Relaxed point defects in NaB13C2 (Imma)

Each is one defect in a periodic cell, named by the atoms that it adds and removes. Nearby atoms may have rearranged, and its site needn't be the most stable one. Unless it was free, the lattice is the bulk crystal's, which may come from another functional.

One C vacancy (B104C15Na8, charge -3, atomic moments summing to 0.7 μB), loosely relaxed in r2SCAN:
127
Lattice="-5.6602 0 -8.0704 -5.6602 0 8.0704 0 10.9167 0" pbc="T T T"
B -5.666 7.272 -7.913
B -5.666 9.135 -7.916
B -6.564 6.142 -6.77
B -4.775 6.129 -6.76
B -6.56 10.274 -6.777
B -4.784 10.29 -6.765
B -5.678 1.012 -6.701
B -5.671 4.512 -6.626
B -7.534 6.142 -5.308
B -3.782 6.118 -5.304
B -7.523 10.252 -5.308
B -3.797 10.288 -5.3
B -5.648 1.94 -5.247
C -5.662 3.789 -5.141
Na -5.718 8.191 -5.069
B -4.305 4.524 -4.462
B -7.003 4.559 -4.458
B -7.021 0.872 -4.401
B -4.292 0.93 -4.395
B -8.497 1.831 -3.897
B -2.796 1.853 -3.906
B -8.5 3.647 -3.899
B -2.797 3.631 -3.914
B -4.302 6.153 -3.608
B -6.983 6.259 -3.609
B -6.984 10.121 -3.598
B -4.3 10.235 -3.596
Na -5.664 2.756 -2.872
C -5.61 6.796 -2.937
C -5.608 9.591 -2.931
B -7.562 4.731 -2.756
B -3.741 4.678 -2.754
B -7.574 0.733 -2.734
B -3.726 0.79 -2.73
B -2.854 6.233 -2.602
B -8.461 6.277 -2.627
B -8.468 10.105 -2.622
B -2.847 10.154 -2.598
B -5.042 8.192 -2.522
B -3.446 8.193 -1.52
B -5.651 6.237 -1.435
B -5.651 10.149 -1.428
B -0.92 0.718 -1.312
B -6.569 0.754 -1.272
B -4.752 0.779 -1.27
Na -8.482 2.74 -1.285
Na -2.81 2.74 -1.264
B -6.569 4.715 -1.279
B -4.752 4.692 -1.277
B -0.922 4.764 -1.289
B -8.469 8.193 -1.155
C -8.486 6.778 -1.053
C -2.882 6.805 -1.094
C -2.879 9.582 -1.094
C -8.491 9.61 -1.048
B -9.895 6.242 -0.398
B -7.083 6.238 -0.414
B -4.214 6.206 -0.431
B -1.483 6.3 -0.421
B -7.085 10.149 -0.41
B -1.483 10.095 -0.428
B -9.896 10.156 -0.402
B -4.213 10.179 -0.428
B -5.672 1.834 -0.097
B -5.671 3.638 -0.098
B -5.66 7.258 0.121
B -5.66 9.127 0.125
B -9.903 0.828 0.386
B -7.098 0.799 0.421
B -4.232 0.811 0.422
B -1.44 0.805 0.375
B -9.904 4.659 0.41
B -7.097 4.674 0.418
B -4.23 4.661 0.418
B -1.434 4.68 0.403
C -8.494 1.335 1.046
C -2.833 1.332 1.057
C -8.493 4.147 1.05
C -2.832 4.144 1.062
Na -2.743 8.193 1.051
B -8.51 2.741 1.167
B -2.808 2.738 1.181
B -6.578 6.178 1.291
B -4.74 6.178 1.281
Na -8.603 8.194 1.328
B -6.58 10.213 1.294
B -4.741 10.211 1.283
B -5.661 0.825 1.425
B -5.66 4.648 1.423
B -2.799 0.844 2.623
B -8.513 0.868 2.62
B -8.5 4.616 2.624
B -2.811 4.632 2.63
B -7.604 6.167 2.747
B -3.71 6.182 2.745
Na -5.631 8.19 2.728
B -7.612 10.227 2.747
B -3.704 10.206 2.744
B -5.649 2.74 2.871
C -5.651 1.327 2.981
C -5.652 4.15 2.984
B -7.061 0.803 3.619
B -4.248 0.789 3.621
B -7.056 4.679 3.623
B -4.254 4.689 3.625
B -8.529 7.241 3.908
B -2.788 7.268 3.904
B -2.786 9.118 3.903
B -8.532 9.153 3.906
B -7.077 6.244 4.448
B -4.249 6.254 4.445
B -7.08 10.15 4.443
B -4.245 10.136 4.44
C -5.662 6.784 5.089
C -5.663 9.609 5.078
B -5.68 8.196 5.194
B -7.573 0.743 5.316
B -3.737 0.717 5.321
Na -5.667 2.746 5.319
B -7.577 4.732 5.319
B -3.736 4.754 5.325
B -5.675 6.297 6.667
B -5.674 10.103 6.657
B -4.756 0.723 6.756
B -4.757 4.758 6.777
B -5.672 1.836 7.867
B -5.671 3.651 7.905

One interstitial Na atom (B104C16Na9, charge +1), loosely relaxed in r2SCAN:
129
Lattice="-5.6602 0 -8.0704 -5.6602 0 8.0704 0 10.9167 0" pbc="T T T"
B -5.666 7.272 -7.944
B -5.665 9.106 -7.941
B -5.639 0.807 -6.64
B -5.641 4.655 -6.64
B -7.579 6.175 -5.324
B -3.73 6.198 -5.313
Na -5.66 8.188 -5.321
B -7.579 10.201 -5.323
B -3.728 10.178 -5.313
C -5.595 1.323 -5.055
C -5.598 4.14 -5.056
B -5.307 2.732 -5.019
B -4.232 0.745 -4.428
B -7.042 0.791 -4.434
B -7.044 4.67 -4.435
B -4.233 4.714 -4.427
B -8.496 1.813 -3.912
B -2.823 1.802 -3.912
B -8.496 3.647 -3.912
B -2.822 3.657 -3.912
B -7.055 6.24 -3.623
B -4.255 6.262 -3.608
B -7.054 10.137 -3.623
B -4.254 10.113 -3.608
C -5.664 6.776 -2.978
C -5.663 9.601 -2.977
B -5.669 8.189 -2.869
B -7.586 0.725 -2.743
B -3.733 0.71 -2.735
Na -5.73 2.73 -2.655
B -7.587 4.735 -2.744
B -3.733 4.748 -2.735
B -8.493 6.271 -2.617
B -2.822 6.28 -2.607
B -8.492 10.105 -2.617
B -2.821 10.096 -2.606
Na -2.751 2.73 -1.371
B -5.671 6.281 -1.42
B -5.67 10.097 -1.42
B -10.407 0.722 -1.281
B -6.58 0.717 -1.283
B -4.759 0.711 -1.291
B -0.906 0.724 -1.282
Na -8.511 2.729 -1.269
B -10.409 4.737 -1.282
B -6.58 4.744 -1.283
B -0.908 4.735 -1.283
B -4.76 4.75 -1.291
B -8.498 8.188 -1.168
B -2.824 8.189 -1.158
C -8.498 6.776 -1.061
C -8.497 9.601 -1.061
C -2.83 6.777 -1.05
C -2.829 9.601 -1.049
B -9.889 6.244 -0.41
B -7.105 6.25 -0.412
B -1.439 6.24 -0.404
B -4.239 6.263 -0.418
B -9.888 10.132 -0.408
B -7.104 10.128 -0.412
B -4.238 10.114 -0.418
B -1.438 10.137 -0.403
B -5.67 1.803 -0.114
B -5.67 3.658 -0.115
B -5.673 7.282 0.118
B -5.673 9.096 0.117
B -4.26 0.746 0.402
B -9.88 0.782 0.418
B -7.105 0.777 0.418
B -1.449 0.79 0.408
B -9.881 4.679 0.417
B -7.105 4.683 0.417
B -4.261 4.715 0.401
B -1.451 4.671 0.409
C -2.896 1.321 1.029
B -3.186 2.729 0.991
C -2.897 4.138 1.029
C -8.493 1.316 1.073
C -8.493 4.145 1.072
B -8.483 2.73 1.178
B -10.407 6.189 1.294
B -6.583 6.194 1.289
B -4.765 6.198 1.287
B -0.915 6.177 1.297
Na -8.488 8.188 1.289
Na -2.832 8.188 1.294
B -10.407 10.19 1.295
B -6.582 10.182 1.289
B -4.765 10.178 1.287
B -0.914 10.202 1.298
B -5.677 0.796 1.421
B -5.677 4.663 1.42
Na -1.418 2.73 2.021
B -8.476 0.796 2.624
B -2.852 0.807 2.614
B -8.478 4.664 2.623
B -2.854 4.653 2.613
B -3.747 6.187 2.75
B -3.746 10.189 2.75
B -7.573 6.195 2.754
Na -5.67 8.188 2.755
B -7.57 10.182 2.755
B -5.67 2.73 2.867
C -5.66 1.315 2.973
C -5.661 4.144 2.971
B -7.048 0.777 3.626
B -4.272 0.782 3.627
B -7.049 4.683 3.625
B -4.273 4.678 3.627
B -8.482 7.281 3.926
B -2.828 7.271 3.915
B -8.479 9.095 3.927
B -2.828 9.105 3.916
B -7.049 6.25 4.455
B -4.265 6.244 4.452
B -7.048 10.127 4.456
B -4.265 10.132 4.453
C -5.657 6.775 5.104
C -5.655 9.6 5.106
B -5.655 8.188 5.213
B -7.572 0.716 5.327
B -3.745 0.723 5.326
Na -5.644 2.729 5.315
B -7.572 4.744 5.326
B -3.746 4.737 5.326
B -5.662 6.271 6.66
B -5.66 10.104 6.661
B -5.656 1.813 7.955
B -5.658 3.647 7.957

One interstitial B atom (B105C16Na8, charge +1), relaxed in r2SCAN:
129
Lattice="-5.6602 0 -8.0704 -5.6602 0 8.0704 0 10.9167 0" pbc="T T T"
B -5.673 7.273 -7.966
B -5.674 9.077 -7.973
B -5.68 0.752 -6.685
B -5.659 4.675 -6.647
B -4.247 1.623 -6.056
B -5.317 2.798 -5.39
B -7.581 6.181 -5.322
B -3.739 6.213 -5.321
Na -5.698 8.132 -5.297
B -3.735 10.103 -5.319
B -7.578 10.192 -5.325
C -5.646 1.337 -5.12
C -5.656 4.166 -5.09
B -7.052 0.785 -4.46
B -7.041 4.664 -4.452
B -4.268 4.713 -4.458
B -4.252 0.74 -4.436
B -8.482 1.831 -3.922
B -2.795 1.828 -3.876
B -8.484 3.65 -3.918
B -2.828 3.666 -3.917
B -7.058 6.24 -3.627
B -4.262 6.26 -3.619
B -7.051 10.136 -3.628
B -4.267 10.095 -3.623
C -5.664 6.778 -2.975
C -5.661 9.603 -2.973
B -5.668 8.185 -2.858
B -7.574 0.737 -2.755
Na -5.737 2.782 -2.846
B -7.579 4.739 -2.752
B -3.747 4.746 -2.752
B -3.734 0.739 -2.741
B -8.49 6.274 -2.622
B -2.829 6.277 -2.616
B -8.487 10.113 -2.628
B -2.832 10.104 -2.616
B -5.665 6.273 -1.417
B -5.664 10.111 -1.418
B -6.577 0.736 -1.29
B -4.759 0.735 -1.291
B -0.915 0.719 -1.3
Na -2.871 2.78 -1.28
B -10.409 4.747 -1.288
B -6.576 4.739 -1.288
B -4.756 4.737 -1.293
B -0.915 4.743 -1.289
Na -8.42 2.781 -1.195
B -8.484 8.184 -1.185
B -2.837 8.186 -1.165
C -8.491 6.778 -1.062
C -2.835 6.778 -1.057
C -8.49 9.602 -1.075
C -2.834 9.606 -1.065
B -7.097 6.239 -0.412
B -4.231 6.241 -0.415
B -1.441 6.246 -0.416
B -9.893 6.259 -0.42
B -9.885 10.094 -0.424
B -7.1 10.135 -0.417
B -4.231 10.141 -0.416
B -1.44 10.129 -0.419
B -5.669 1.829 -0.122
B -5.67 3.648 -0.122
B -5.662 7.27 0.116
B -5.66 9.103 0.116
B -9.9 0.741 0.39
B -7.098 0.784 0.415
B -4.23 0.792 0.409
B -1.449 0.796 0.393
B -9.887 4.713 0.418
B -7.114 4.663 0.412
B -4.233 4.674 0.41
B -1.438 4.683 0.415
C -8.5 4.166 1.05
C -8.505 1.336 1.074
C -2.828 1.321 1.051
C -2.835 4.147 1.058
B -2.826 2.739 1.17
B -8.835 2.796 1.347
B -10.416 6.212 1.281
B -6.574 6.18 1.283
B -4.754 6.178 1.284
B -0.921 6.192 1.285
Na -8.456 8.131 1.254
Na -2.861 8.164 1.294
B -10.415 10.105 1.274
B -6.573 10.19 1.279
B -4.751 10.198 1.282
B -0.912 10.155 1.285
B -5.668 0.818 1.417
B -5.67 4.644 1.411
B -8.471 0.751 2.639
B -2.822 0.82 2.608
B -2.825 4.646 2.62
B -8.496 4.675 2.606
B -7.574 6.192 2.747
B -3.741 6.18 2.747
Na -5.628 8.163 2.74
B -7.579 10.154 2.74
B -3.739 10.2 2.743
B -5.667 2.74 2.858
C -5.663 1.321 2.972
C -5.661 4.148 2.975
B -7.042 0.795 3.632
B -4.26 0.795 3.616
B -7.057 4.682 3.616
B -4.263 4.676 3.622
B -8.48 7.273 3.925
B -2.832 7.272 3.913
B -8.478 9.077 3.93
B -2.831 9.104 3.911
B -7.053 6.246 4.447
B -4.264 6.242 4.447
B -7.052 10.13 4.445
B -4.259 10.142 4.441
C -5.66 6.78 5.091
C -5.656 9.608 5.088
B -5.655 8.189 5.194
B -7.576 0.719 5.326
B -3.731 0.736 5.316
Na -5.625 2.782 5.305
B -7.581 4.742 5.319
B -3.739 4.737 5.324
B -5.665 6.277 6.647
B -5.66 10.105 6.641
B -4.758 0.739 6.765
B -5.697 1.828 7.902
B -5.667 3.667 7.946

One interstitial B atom (B105C16Na8, charge +3), loosely relaxed in r2SCAN:
129
Lattice="-5.6602 0 -8.0704 -5.6602 0 8.0704 0 10.9167 0" pbc="T T T"
B -5.64 9.08 -7.966
B -5.653 7.257 -7.943
B -4.755 6.167 -6.772
B -5.655 0.829 -6.66
B -5.668 4.637 -6.641
B -7.582 6.181 -5.313
B -3.75 6.169 -5.309
Na -5.736 8.123 -5.305
B -3.75 10.209 -5.261
B -5.676 2.75 -5.204
C -5.658 1.326 -5.118
C -5.668 4.15 -5.072
B -7.062 0.794 -4.469
B -4.299 0.829 -4.415
B -7.064 4.683 -4.437
B -4.273 4.678 -4.431
B -8.495 1.832 -3.932
B -2.835 1.864 -3.853
B -8.495 3.655 -3.916
B -2.835 3.668 -3.891
B -7.062 6.246 -3.613
B -4.272 6.244 -3.609
B -7.061 10.139 -3.646
B -4.289 10.146 -3.587
C -5.666 6.775 -2.964
C -5.671 9.602 -2.987
B -5.666 8.181 -2.865
B -7.589 0.736 -2.777
Na -5.694 2.787 -2.755
B -3.758 0.742 -2.73
B -1.918 0.742 -2.73
B -7.585 4.74 -2.741
B -3.749 4.744 -2.732
B -1.922 4.744 -2.732
B -8.496 10.115 -2.663
B -8.495 6.277 -2.612
B -2.835 6.279 -2.605
B -2.837 10.109 -2.601
B -5.665 6.268 -1.408
B -5.659 10.103 -1.439
B -6.584 0.739 -1.323
B -4.765 0.729 -1.29
B -0.905 0.729 -1.288
Na -8.493 2.785 -1.305
Na -2.837 2.789 -1.254
B -10.41 4.734 -1.282
B -6.575 4.733 -1.281
B -4.75 4.738 -1.277
B -0.916 4.737 -1.276
B -8.494 8.161 -1.201
B -2.834 8.173 -1.158
C -8.494 9.591 -1.13
C -2.835 9.595 -1.055
C -8.493 6.763 -1.036
C -2.833 6.769 -1.041
B -9.87 10.116 -0.484
B -7.12 10.117 -0.482
B -9.889 6.227 -0.403
B -7.099 6.226 -0.403
B -4.231 6.239 -0.401
B -1.437 6.238 -0.4
B -4.245 10.121 -0.414
B -1.426 10.122 -0.413
B -5.636 1.84 -0.136
B -5.657 3.65 -0.116
B -5.675 7.257 0.126
B -5.689 9.08 0.106
B -9.937 0.833 0.351
B -7.054 0.833 0.353
B -4.233 0.78 0.412
B -1.438 0.78 0.414
B -9.899 4.661 0.421
B -7.09 4.661 0.421
B -4.226 4.673 0.425
B -1.442 4.672 0.425
C -2.836 1.31 1.038
C -8.496 1.286 1.052
C -8.495 4.109 1.064
C -2.835 4.139 1.075
B -8.496 2.717 1.224
B -2.835 2.728 1.175
Na -8.498 7.977 1.246
B -10.364 10.21 1.233
B -6.629 10.211 1.236
B -6.576 6.166 1.3
B -4.752 6.175 1.297
B -0.918 6.174 1.298
Na -2.835 8.134 1.292
B -4.759 10.186 1.285
B -0.913 10.187 1.286
B -5.675 0.83 1.411
B -5.661 4.637 1.429
B -8.498 10.667 1.376
B -2.835 0.818 2.599
B -8.494 4.637 2.641
B -2.834 4.65 2.626
B -8.495 0.908 2.728
B -3.75 10.194 2.735
B -1.918 10.195 2.734
B -7.576 6.169 2.76
B -3.743 6.182 2.757
Na -5.587 8.12 2.764
B -7.577 10.208 2.808
B -5.654 2.75 2.867
C -5.673 1.326 2.953
C -5.66 4.15 2.999
B -4.269 0.794 3.602
B -7.055 4.678 3.64
B -4.264 4.684 3.633
B -7.033 0.829 3.657
B -8.495 7.261 3.918
B -2.834 7.276 3.92
B -8.496 9.091 3.945
B -2.835 9.101 3.897
B -4.27 10.139 4.425
B -7.058 6.244 4.461
B -4.266 6.246 4.457
B -7.044 10.145 4.484
C -5.663 6.773 5.107
C -5.661 9.601 5.083
B -5.665 8.179 5.205
B -3.744 0.735 5.294
Na -5.644 2.788 5.316
B -3.747 4.741 5.329
B -5.673 10.104 6.631
B -4.746 0.738 6.745
B -5.662 6.268 6.663
B -5.695 1.84 7.934
B -5.671 3.65 7.955

One interstitial B atom (B105C16Na8, charge -1), loosely relaxed in r2SCAN:
129
Lattice="-5.6602 0 -8.0704 -5.6602 0 8.0704 0 10.9167 0" pbc="T T T"
B -5.674 7.285 -7.96
B -5.678 9.081 -7.963
B -5.67 0.742 -6.57
B -5.667 4.713 -6.571
B -5.498 2.72 -5.51
B -7.583 6.19 -5.301
B -3.727 6.195 -5.312
Na -5.638 8.185 -5.286
B -7.581 10.179 -5.299
B -3.728 10.17 -5.314
C -5.689 1.28 -5.053
C -5.689 4.161 -5.061
B -4.281 0.77 -4.458
B -4.283 4.677 -4.46
B -7.042 0.777 -4.416
B -7.041 4.674 -4.421
B -8.488 1.805 -3.894
B -2.832 1.806 -3.928
B -8.484 3.642 -3.896
B -2.837 3.639 -3.928
B -7.059 6.246 -3.606
B -4.256 6.241 -3.621
B -7.06 10.122 -3.604
B -4.257 10.124 -3.622
Na -5.692 2.728 -2.963
C -5.653 6.771 -2.966
C -5.655 9.592 -2.968
B -5.654 8.182 -2.852
B -3.736 0.718 -2.755
B -3.738 4.73 -2.755
B -9.399 0.711 -2.732
B -7.582 0.711 -2.73
B -9.396 4.735 -2.731
B -7.578 4.738 -2.733
B -8.489 6.273 -2.605
B -2.825 6.262 -2.618
B -8.49 10.093 -2.604
B -2.826 10.099 -2.618
B -5.65 6.261 -1.412
B -5.648 10.099 -1.412
B -10.393 0.684 -1.278
B -6.554 0.717 -1.28
B -4.738 0.721 -1.29
B -0.917 0.709 -1.278
Na -2.894 2.727 -1.292
B -6.557 4.728 -1.279
B -4.741 4.723 -1.29
B -0.913 4.737 -1.276
B -10.389 4.763 -1.274
Na -8.352 2.726 -1.192
B -8.467 8.182 -1.161
B -2.833 8.178 -1.172
C -2.828 6.767 -1.063
C -2.828 9.59 -1.063
C -8.474 6.774 -1.048
C -8.478 9.591 -1.048
B -7.077 6.23 -0.403
B -4.217 6.231 -0.412
B -9.887 6.285 -0.406
B -1.439 6.255 -0.402
B -9.892 10.079 -0.407
B -7.076 10.13 -0.405
B -4.214 10.13 -0.41
B -1.443 10.109 -0.402
B -5.646 1.809 -0.12
B -5.648 3.636 -0.117
B -5.644 7.264 0.122
B -5.642 9.097 0.123
B -9.817 0.71 0.432
B -1.443 0.73 0.442
B -7.083 0.788 0.425
B -4.214 0.78 0.418
B -9.818 4.745 0.434
B -7.086 4.656 0.427
B -4.214 4.665 0.418
B -1.438 4.718 0.444
C -8.448 1.29 1.034
C -8.454 4.152 1.033
C -2.816 1.308 1.079
B -10.566 2.699 1.062
C -2.814 4.14 1.078
B -8.931 2.72 1.152
B -2.8 2.724 1.185
B -10.404 6.223 1.291
B -6.556 6.175 1.289
B -4.737 6.175 1.291
B -0.915 6.228 1.298
Na -8.458 8.179 1.29
Na -2.847 8.181 1.292
B -10.407 10.144 1.29
B -0.918 10.137 1.296
B -6.556 10.187 1.288
B -4.737 10.188 1.292
B -5.648 0.806 1.418
B -5.648 4.64 1.419
B -8.49 0.808 2.586
B -2.822 0.803 2.643
B -8.493 4.636 2.586
B -2.821 4.646 2.641
B -7.572 6.175 2.749
Na -5.659 8.182 2.747
B -7.573 10.185 2.748
B -3.738 6.178 2.762
B -3.736 10.185 2.761
B -5.668 2.724 2.857
C -5.654 1.312 2.978
C -5.653 4.137 2.981
B -7.06 0.782 3.616
B -4.264 0.776 3.635
B -7.062 4.661 3.616
B -4.262 4.67 3.635
B -8.475 7.267 3.925
B -2.836 7.272 3.933
B -8.479 9.094 3.925
B -2.832 9.094 3.934
B -7.051 6.229 4.448
B -7.053 10.131 4.448
B -4.263 6.239 4.46
B -4.263 10.123 4.459
C -5.662 6.769 5.1
C -5.662 9.594 5.098
B -5.663 8.182 5.203
B -7.581 0.72 5.317
Na -5.626 2.729 5.298
B -7.58 4.724 5.319
B -5.656 6.277 6.657
B -5.658 10.087 6.655
B -5.665 1.702 7.947
B -5.656 3.752 7.96

One interstitial B atom (B105C16Na8, charge -3), loosely relaxed in r2SCAN:
129
Lattice="-5.6602 0 -8.0704 -5.6602 0 8.0704 0 10.9167 0" pbc="T T T"
B -5.648 7.258 -7.958
B -5.646 9.116 -7.961
B -5.66 0.819 -6.618
B -5.663 4.641 -6.617
B -7.575 6.221 -5.324
Na -5.594 8.187 -5.339
B -7.576 10.164 -5.327
B -6.081 2.728 -5.188
C -5.606 1.298 -5.063
B -7.712 2.707 -5.121
C -5.613 4.162 -5.062
B -6.984 0.724 -4.468
B -4.243 0.785 -4.459
B -6.985 4.748 -4.465
B -4.247 4.675 -4.459
B -8.484 1.731 -3.925
B -2.805 1.804 -3.914
B -8.476 3.733 -3.934
B -2.808 3.655 -3.913
B -4.24 6.249 -3.63
B -7.07 6.288 -3.623
B -7.071 10.095 -3.629
B -4.241 10.13 -3.632
C -5.648 6.782 -2.988
C -5.652 9.598 -2.996
B -5.66 8.19 -2.877
B -7.565 0.709 -2.764
B -3.718 0.711 -2.754
Na -5.53 2.731 -2.834
B -3.72 4.75 -2.753
B -7.564 4.752 -2.763
B -8.497 6.252 -2.598
B -2.804 6.285 -2.626
B -8.496 10.127 -2.6
B -2.805 10.091 -2.628
B -9.115 8.185 -1.521
B -5.674 6.291 -1.425
B -5.676 10.082 -1.428
B -6.579 0.7 -1.3
B -4.758 0.702 -1.308
B -0.905 0.738 -1.275
B -10.414 0.763 -1.277
Na -8.451 2.73 -1.256
B -10.413 4.697 -1.275
B -0.905 4.723 -1.273
B -6.576 4.758 -1.298
B -4.755 4.756 -1.303
B -2.803 8.188 -1.179
Na -2.859 2.73 -1.081
C -8.541 6.805 -1.097
C -2.822 6.779 -1.061
C -8.54 9.567 -1.103
C -2.822 9.598 -1.063
B -9.87 6.202 -0.431
B -1.417 6.241 -0.414
B -7.144 6.314 -0.442
B -4.235 6.258 -0.427
B -7.146 10.061 -0.445
B -4.236 10.117 -0.431
B -1.417 10.134 -0.415
B -9.868 10.173 -0.434
B -5.668 1.799 -0.144
B -5.665 3.66 -0.14
B -5.669 7.287 0.105
B -5.67 9.089 0.104
B -9.894 0.805 0.421
B -7.103 0.752 0.392
B -4.222 0.771 0.378
B -1.455 0.779 0.425
B -9.895 4.654 0.424
B -7.102 4.707 0.395
B -4.218 4.688 0.386
B -1.456 4.681 0.427
C -2.872 1.289 1.012
C -2.868 4.168 1.023
Na -8.442 8.187 1.036
C -8.478 1.317 1.065
C -8.478 4.142 1.066
B -8.483 2.73 1.188
B -10.402 6.178 1.279
B -6.577 6.207 1.271
B -4.762 6.205 1.271
B -0.9 6.194 1.281
Na -2.854 8.188 1.271
B -10.4 10.197 1.275
B -6.576 10.17 1.269
B -4.761 10.174 1.267
B -0.898 10.184 1.28
B -5.664 0.795 1.386
B -5.662 4.666 1.39
B -2.669 2.727 1.466
B -2.84 0.758 2.533
B -2.838 4.714 2.538
B -8.467 0.797 2.622
B -8.467 4.661 2.625
B -9.375 6.195 2.744
B -9.377 10.182 2.743
B -7.559 10.17 2.746
B -3.749 10.153 2.749
B -5.649 2.731 2.841
B -7.556 6.203 2.751
B -3.75 6.227 2.752
C -5.653 1.314 2.947
C -5.651 4.146 2.951
Na -5.716 8.189 2.994
B -7.034 0.754 3.623
B -4.267 0.759 3.591
B -7.034 4.703 3.627
B -4.263 4.703 3.593
B -8.466 7.283 3.911
B -2.847 7.278 3.928
B -8.471 9.092 3.91
B -2.848 9.106 3.927
B -4.285 6.224 4.46
B -6.994 6.307 4.469
B -6.997 10.066 4.465
B -4.284 10.156 4.457
C -5.61 6.811 5.137
C -5.609 9.572 5.131
B -7.558 0.709 5.321
B -3.745 0.752 5.31
Na -5.735 2.731 5.321
B -7.56 4.748 5.324
B -3.744 4.71 5.31
B -5.04 8.191 5.559
B -5.646 6.239 6.635
B -5.646 10.137 6.633
B -5.676 1.823 7.979
B -5.676 3.636 7.979

One interstitial B atom (B105C16Na8, charge +2, atomic moments summing to 0.6 μB), relaxed in r2SCAN:
129
Lattice="-5.6602 0 -8.0704 -5.6602 0 8.0704 0 10.9167 0" pbc="T T T"
B -5.647 9.09 -7.961
B -5.653 7.261 -7.943
B -4.752 6.168 -6.772
B -5.674 0.82 -6.658
B -5.668 4.639 -6.64
B -7.584 6.183 -5.314
B -3.748 6.172 -5.308
Na -5.728 8.142 -5.318
B -3.765 10.2 -5.267
B -5.673 2.747 -5.203
C -5.659 1.325 -5.114
C -5.668 4.15 -5.073
B -7.062 0.794 -4.467
B -4.292 0.819 -4.417
B -7.064 4.684 -4.436
B -4.272 4.678 -4.43
B -8.495 1.831 -3.931
B -2.834 1.856 -3.865
B -8.494 3.656 -3.909
B -2.834 3.663 -3.892
B -7.062 6.25 -3.613
B -4.271 6.245 -3.607
B -7.06 10.142 -3.644
B -4.281 10.151 -3.594
C -5.666 6.777 -2.959
C -5.665 9.605 -2.997
B -5.663 8.187 -2.869
B -7.586 0.737 -2.773
Na -5.684 2.778 -2.751
B -3.747 0.744 -2.731
B -1.924 0.744 -2.733
B -7.584 4.744 -2.74
B -3.748 4.742 -2.73
B -1.922 4.741 -2.733
B -8.495 10.117 -2.654
B -8.494 6.281 -2.609
B -2.835 6.275 -2.603
B -2.835 10.106 -2.611
B -5.668 6.267 -1.405
B -5.653 10.103 -1.444
B -6.572 0.729 -1.323
B -4.753 0.73 -1.293
B -0.917 0.731 -1.291
Na -8.49 2.779 -1.295
Na -2.832 2.771 -1.252
B -10.412 4.732 -1.278
B -6.577 4.731 -1.275
B -4.752 4.738 -1.276
B -0.917 4.738 -1.273
B -8.494 8.174 -1.193
B -2.834 8.176 -1.163
C -8.494 9.599 -1.121
C -2.834 9.596 -1.068
C -8.494 6.77 -1.038
C -2.834 6.77 -1.041
B -9.892 10.117 -0.478
B -7.097 10.117 -0.478
B -9.886 6.226 -0.401
B -7.103 6.226 -0.399
B -4.233 6.24 -0.401
B -1.436 6.241 -0.399
B -4.233 10.129 -0.419
B -1.437 10.13 -0.417
B -5.639 1.833 -0.131
B -5.656 3.647 -0.113
B -5.675 7.261 0.128
B -5.683 9.089 0.11
B -9.953 0.812 0.352
B -7.039 0.809 0.353
B -4.224 0.786 0.404
B -1.447 0.787 0.405
B -9.895 4.655 0.425
B -7.095 4.654 0.426
B -4.227 4.675 0.425
B -1.443 4.676 0.427
C -8.496 1.258 1.029
C -2.836 1.317 1.044
C -8.496 4.09 1.076
C -2.835 4.143 1.077
B -8.498 2.684 1.228
B -2.836 2.732 1.176
B -10.407 10.21 1.242
B -6.586 10.208 1.244
B -6.578 6.167 1.301
B -4.754 6.178 1.296
B -0.916 6.178 1.298
Na -8.496 8.041 1.252
Na -2.837 8.158 1.285
B -4.739 10.195 1.278
B -0.933 10.197 1.28
B -5.657 0.818 1.412
B -5.661 4.638 1.43
B -8.503 10.626 1.371
B -2.835 0.821 2.602
B -8.495 4.637 2.637
B -2.835 4.651 2.629
B -8.495 0.889 2.709
B -3.744 10.197 2.737
B -1.925 10.198 2.735
B -7.581 6.171 2.76
B -3.746 6.183 2.76
Na -5.604 8.143 2.753
B -7.564 10.197 2.799
B -5.655 2.746 2.867
C -5.67 1.324 2.955
C -5.66 4.149 2.998
B -4.268 0.794 3.605
B -7.057 4.678 3.639
B -4.265 4.684 3.637
B -7.038 0.818 3.651
B -8.495 7.264 3.924
B -2.836 7.279 3.918
B -8.494 9.087 3.935
B -2.835 9.108 3.902
B -4.27 10.142 4.427
B -7.058 6.245 4.461
B -4.267 6.249 4.46
B -7.05 10.15 4.476
C -5.664 6.777 5.111
C -5.667 9.605 5.074
B -5.668 8.187 5.202
B -3.745 0.737 5.299
Na -5.646 2.778 5.32
B -3.745 4.744 5.333
B -5.677 10.105 6.626
B -4.757 0.729 6.746
B -5.662 6.268 6.666
B -5.692 1.834 7.939
B -5.675 3.648 7.958
